Relaxed structures: MnIr2

A uniaxial stress strained MnIr2 along [010]. Positive strain is tensile. The atoms and the rest of the lattice relaxed, so that the only stress is the imposed one.

MnIr2 (Cmmm), spin-polarized, relaxed in BEEF-vdW (VASP):
{"group": "Cmmm", "cell": {"a": 3.849, "b": 11.635, "c": 3.759}, "sites": [["Ir", "2a", 0, 0, 0], ["Ir", "2c", 0, 0.5, 0.5], ["Ir", "4j", 0, 0.1679, 0.5], ["Mn", "4i", 0, 0.3392, 0]]}

MnIr2 (Cmmm), spin-polarized, relaxed in HSE06 (our DFT code):
{"group": "Cmmm", "cell": {"a": 3.851, "b": 11.698, "c": 3.779}, "sites": [["Ir", "2a", 0, 0, 0], ["Ir", "2c", 0, 0.5, 0.5], ["Ir", "4j", 0, 0.1651, 0.5], ["Mn", "4i", 0, 0.3387, 0]]}

MnIr2 (Cmmm), +1.2% uniaxial strain along [010], spin-polarized, relaxed in r2SCAN (our DFT code) (doubtful: two programs disagree under PBEsol):
{"group": "Cmmm", "cell": {"a": 3.816, "b": 11.756, "c": 3.736}, "sites": [["Ir", "2a", 0, 0, 0], ["Ir", "2c", 0, 0.5, 0.5], ["Ir", "4j", 0, 0.1665, 0.5], ["Mn", "4i", 0, 0.3394, 0]]}

MnIr2 (Cmmm), +1.2% uniaxial strain along [010], spin-polarized, relaxed in PBEsol (our DFT code) (doubtful: two programs disagree under PBEsol):
{"group": "Cmmm", "cell": {"a": 3.771, "b": 11.463, "c": 3.699}, "sites": [["Ir", "2a", 0, 0, 0], ["Ir", "2c", 0, 0.5, 0.5], ["Ir", "4j", 0, 0.1685, 0.5], ["Mn", "4i", 0, 0.3384, 0]]}

MnIr2 (Cmmm), +1.2% uniaxial strain along [010], spin-polarized, relaxed in BEEF-vdW (VASP):
{"group": "Cmmm", "cell": {"a": 3.837, "b": 11.774, "c": 3.748}, "sites": [["Ir", "2a", 0, 0, 0], ["Ir", "2c", 0, 0.5, 0.5], ["Ir", "4j", 0, 0.1677, 0.5], ["Mn", "4i", 0, 0.3394, 0]]}

MnIr2 (Cmmm), +1.2% uniaxial strain along [010], spin-polarized, relaxed in r2SCAN+rVV10 (our DFT code):
{"group": "Cmmm", "cell": {"a": 3.804, "b": 11.714, "c": 3.722}, "sites": [["Ir", "2a", 0, 0, 0], ["Ir", "2c", 0, 0.5, 0.5], ["Ir", "4j", 0, 0.1667, 0.5], ["Mn", "4i", 0, 0.3393, 0]]}

MnIr2 (Cmmm), +1.2% uniaxial strain along [010], spin-polarized, relaxed in HSE06 (our DFT code):
{"group": "Cmmm", "cell": {"a": 3.839, "b": 11.839, "c": 3.76}, "sites": [["Ir", "2a", 0, 0, 0], ["Ir", "2c", 0, 0.5, 0.5], ["Ir", "4j", 0, 0.1647, 0.5], ["Mn", "4i", 0, 0.3387, 0]]}

MnIr2 (Cmmm), +2.4% uniaxial strain along [010], spin-polarized, relaxed in r2SCAN (our DFT code) (doubtful: two programs disagree under PBEsol):
{"group": "Cmmm", "cell": {"a": 3.804, "b": 11.896, "c": 3.724}, "sites": [["Ir", "2a", 0, 0, 0], ["Ir", "2c", 0, 0.5, 0.5], ["Ir", "4j", 0, 0.1663, 0.5], ["Mn", "4i", 0, 0.3393, 0]]}

MnIr2 (Cmmm), +2.4% uniaxial strain along [010], spin-polarized, relaxed in PBEsol (our DFT code) (doubtful: two programs disagree under PBEsol):
{"group": "Cmmm", "cell": {"a": 3.763, "b": 11.599, "c": 3.688}, "sites": [["Ir", "2a", 0, 0, 0], ["Ir", "2c", 0, 0.5, 0.5], ["Ir", "4j", 0, 0.1683, 0.5], ["Mn", "4i", 0, 0.339, 0]]}

MnIr2 (Cmmm), +2.4% uniaxial strain along [010], spin-polarized, relaxed in BEEF-vdW (VASP):
{"group": "Cmmm", "cell": {"a": 3.825, "b": 11.914, "c": 3.737}, "sites": [["Ir", "2a", 0, 0, 0], ["Ir", "2c", 0, 0.5, 0.5], ["Ir", "4j", 0, 0.1675, 0.5], ["Mn", "4i", 0, 0.3395, 0]]}

MnIr2 (Cmmm), +2.4% uniaxial strain along [010], spin-polarized, relaxed in r2SCAN+rVV10 (our DFT code):
{"group": "Cmmm", "cell": {"a": 3.791, "b": 11.853, "c": 3.71}, "sites": [["Ir", "2a", 0, 0, 0], ["Ir", "2c", 0, 0.5, 0.5], ["Ir", "4j", 0, 0.1665, 0.5], ["Mn", "4i", 0, 0.3392, 0]]}

MnIr2 (Cmmm), +2.4% uniaxial strain along [010], spin-polarized, relaxed in HSE06 (our DFT code):
{"group": "Cmmm", "cell": {"a": 3.827, "b": 11.98, "c": 3.744}, "sites": [["Ir", "2a", 0, 0, 0], ["Ir", "2c", 0, 0.5, 0.5], ["Ir", "4j", 0, 0.1643, 0.5], ["Mn", "4i", 0, 0.3386, 0]]}

MnIr2 (Cmmm), +3.6% uniaxial strain along [010], spin-polarized, relaxed in r2SCAN (our DFT code) (doubtful: two programs disagree under PBEsol):
{"group": "Cmmm", "cell": {"a": 3.792, "b": 12.035, "c": 3.713}, "sites": [["Ir", "2a", 0, 0, 0], ["Ir", "2c", 0, 0.5, 0.5], ["Ir", "4j", 0, 0.1661, 0.5], ["Mn", "4i", 0, 0.3392, 0]]}

MnIr2 (Cmmm), +3.6% uniaxial strain along [010], spin-polarized, relaxed in PBEsol (our DFT code) (doubtful: two programs disagree under PBEsol):
{"group": "Cmmm", "cell": {"a": 3.754, "b": 11.735, "c": 3.678}, "sites": [["Ir", "2a", 0, 0, 0], ["Ir", "2c", 0, 0.5, 0.5], ["Ir", "4j", 0, 0.1681, 0.5], ["Mn", "4i", 0, 0.3394, 0]]}

MnIr2 (Cmmm), +3.6% uniaxial strain along [010], spin-polarized, relaxed in BEEF-vdW (VASP):
{"group": "Cmmm", "cell": {"a": 3.814, "b": 12.053, "c": 3.727}, "sites": [["Ir", "2a", 0, 0, 0], ["Ir", "2c", 0, 0.5, 0.5], ["Ir", "4j", 0, 0.1673, 0.5], ["Mn", "4i", 0, 0.3396, 0]]}

MnIr2 (Cmmm), +3.6% uniaxial strain along [010], spin-polarized, relaxed in LDA (VASP) (doubtful):
{"group": "Cmmm", "cell": {"a": 3.704, "b": 11.541, "c": 3.666}, "sites": [["Ir", "2a", 0, 0, 0], ["Ir", "2c", 0, 0.5, 0.5], ["Ir", "4j", 0, 0.1697, 0.5], ["Mn", "4i", 0, 0.3335, 0]]}

MnIr2 (Cmmm), +3.6% uniaxial strain along [010], spin-polarized, relaxed in r2SCAN+rVV10 (our DFT code):
{"group": "Cmmm", "cell": {"a": 3.779, "b": 11.992, "c": 3.699}, "sites": [["Ir", "2a", 0, 0, 0], ["Ir", "2c", 0, 0.5, 0.5], ["Ir", "4j", 0, 0.1662, 0.5], ["Mn", "4i", 0, 0.3391, 0]]}

MnIr2 (Cmmm), +3.6% uniaxial strain along [010], spin-polarized, relaxed in HSE06 (our DFT code):
{"group": "Cmmm", "cell": {"a": 3.817, "b": 12.12, "c": 3.728}, "sites": [["Ir", "2a", 0, 0, 0], ["Ir", "2c", 0, 0.5, 0.5], ["Ir", "4j", 0, 0.1639, 0.5], ["Mn", "4i", 0, 0.3385, 0]]}

MnIr2 (Cmmm), +3.6% uniaxial strain along [010], other dimensions held, spin-polarized, relaxed in r2SCAN (our DFT code) (doubtful: two programs disagree under PBEsol):
{"group": "Cmmm", "cell": {"a": 3.83, "b": 12.035, "c": 3.749}, "sites": [["Ir", "2a", 0, 0, 0], ["Ir", "2c", 0, 0.5, 0.5], ["Ir", "4j", 0, 0.1658, 0.5], ["Mn", "4i", 0, 0.3397, 0]]}

MnIr2 (Cmmm), +3.6% uniaxial strain along [010], other dimensions held, spin-polarized, relaxed in PBEsol (our DFT code) (doubtful: two programs disagree under PBEsol):
{"group": "Cmmm", "cell": {"a": 3.769, "b": 11.735, "c": 3.71}, "sites": [["Ir", "2a", 0, 0, 0], ["Ir", "2c", 0, 0.5, 0.5], ["Ir", "4j", 0, 0.1678, 0.5], ["Mn", "4i", 0, 0.3397, 0]]}

MnIr2 (Cmmm), +3.6% uniaxial strain along [010], other dimensions held, spin-polarized, relaxed in BEEF-vdW (VASP):
{"group": "Cmmm", "cell": {"a": 3.849, "b": 12.053, "c": 3.759}, "sites": [["Ir", "2a", 0, 0, 0], ["Ir", "2c", 0, 0.5, 0.5], ["Ir", "4j", 0, 0.1671, 0.5], ["Mn", "4i", 0, 0.34, 0]]}

MnIr2 (Cmmm), +3.6% uniaxial strain along [010], other dimensions held, spin-polarized, relaxed in r2SCAN+rVV10 (our DFT code):
{"group": "Cmmm", "cell": {"a": 3.817, "b": 11.992, "c": 3.735}, "sites": [["Ir", "2a", 0, 0, 0], ["Ir", "2c", 0, 0.5, 0.5], ["Ir", "4j", 0, 0.166, 0.5], ["Mn", "4i", 0, 0.3395, 0]]}
